Relaxed surfaces of Ga3Te (R-3m)

Miller indices refer to the conventional cell with roughly a = 3.9 Å, c = 20.0 Å. A slab's termination, or an adsorbate's site, needn't be the most stable one. Unless it was free, the lattice is the bulk crystal's, which may come from another functional.

A (10-14) slab (18 Ga and 6 Te atoms), relaxed in r2SCAN+rVV10 with the first 8 atoms held:
24
Lattice="3.8953 0 0 0 8.0748 0 0 0 28.417" pbc="T T F"
Ga 0 8.046 12.733
Ga 1.948 1.879 12.808
Te 1.948 5.916 12.808
Ga 0 3.787 12.882
Ga 1.948 1.85 15.535
Ga 0 3.758 15.609
Te 0 7.796 15.609
Ga 1.948 5.666 15.684
Te 1.948 2.442 6.771
Ga 0 4.596 7.26
Ga 1.948 6.56 7.341
Ga 0 0.378 7.351
Ga 1.948 1.821 9.542
Te 0 3.941 10.025
Ga 1.948 6.099 9.976
Ga 0 8.037 9.978
Te 1.948 1.696 18.392
Ga 1.948 5.675 18.439
Ga 0 7.613 18.441
Ga 0 3.816 18.875
Ga 1.948 5.259 21.066
Ga 0 7.152 21.076
Ga 1.948 1.041 21.157
Te 0 3.195 21.646

A (01-12) slab (15 Ga and 5 Te atoms), relaxed in r2SCAN+rVV10 with the first 8 atoms held:
20
Lattice="3.8953 0 0 0 7.0732 0 0 0 28.6951" pbc="T T F"
Ga 1.948 6.033 11.885
Ga 0 2.75 11.97
Te 0 0.319 13.527
Ga 1.948 3.855 13.527
Ga 0 4.961 15.083
Ga 1.948 1.678 15.168
Ga 0 2.783 16.725
Te 1.948 6.319 16.725
Te 0 1.758 6.584
Ga 1.948 2.984 7.91
Ga 0 6.987 8.554
Ga 1.948 5.302 8.759
Te 1.948 1.451 10.282
Ga 0 4.861 10.504
Ga 0 0.644 18.411
Ga 1.948 2.351 18.579
Ga 1.948 4.769 18.982
Ga 0 2.895 20.464
Te 0 5.896 20.549
Ga 1.948 1.278 21.243

A (11-26) slab (21 Ga and 7 Te atoms), relaxed in r2SCAN+rVV10 with the first 12 atoms held:
28
Lattice="6.7468 0 0 2.2489 7.7553 0 0 0 25.2741" pbc="T T F"
Te 1.124 1.921 10.498
Ga 2.249 5.799 10.498
Ga 4.498 7.133 11.273
Ga 3.373 3.487 11.408
Te 4.498 0.943 12.182
Ga 5.622 4.821 12.182
Ga 7.871 6.155 12.957
Ga 6.747 2.508 13.092
Ga 2.249 3.842 13.867
Te 3.373 7.72 13.867
Ga 4.498 5.176 14.641
Ga 3.373 1.53 14.776
Te 1.328 4.464 7.268
Ga 1.669 1.846 7.553
Te 4.376 1.88 7.577
Ga 2.813 7.58 8.528
Ga 3.669 4.155 8.815
Ga 5.037 6.272 8.761
Ga 7.089 7.693 9.446
Ga 6.811 4.546 9.75
Ga 5.445 2.769 15.824
Te 6.598 6.73 15.753
Ga 7.541 4.17 15.964
Ga 6.932 0.683 16.475
Ga 3.442 4.455 16.836
Ga 2.283 2.263 17.086
Ga 3.341 0.147 18.152
Te 3.131 6.584 18.331

A (10-11) slab (30 Ga and 10 Te atoms), relaxed in r2SCAN+rVV10 with the first 18 atoms held:
40
Lattice="3.8953 0 0 0 13.5995 0 0 0 30.8947" pbc="T T F"
Ga 1.948 0.558 12.12
Ga 0 7.358 12.12
Ga 0 2.265 12.974
Ga 1.948 9.065 12.974
Te 1.948 4.237 13.784
Te 0 11.036 13.784
Ga 0 6.208 14.594
Ga 1.948 13.008 14.594
Ga 0 1.116 15.447
Ga 1.948 7.915 15.447
Ga 1.948 2.823 16.301
Ga 0 9.623 16.301
Te 0 4.795 17.111
Te 1.948 11.594 17.111
Ga 1.948 6.766 17.92
Ga 0 13.566 17.92
Ga 1.948 1.674 18.774
Ga 0 8.473 18.774
Te 0 10.582 6.639
Ga 1.948 12.133 7.777
Ga 0 0.145 8.869
Ga 0 9.135 8.884
Ga 0 6.458 8.969
Ga 1.948 1.748 9.849
Te 0 3.713 10.174
Ga 1.948 7.97 10.268
Te 1.948 10.917 10.333
Ga 1.948 5.558 11.312
Ga 0 12.601 11.426
Ga 0 3.229 19.469
Ga 1.948 10.273 19.583
Te 1.948 4.914 20.562
Ga 1.948 7.86 20.626
Te 0 12.118 20.721
Ga 1.948 0.483 21.046
Ga 0 9.373 21.925
Ga 0 2.086 22.026
Ga 0 6.696 22.01
Ga 1.948 3.697 23.118
Te 0 5.249 24.256
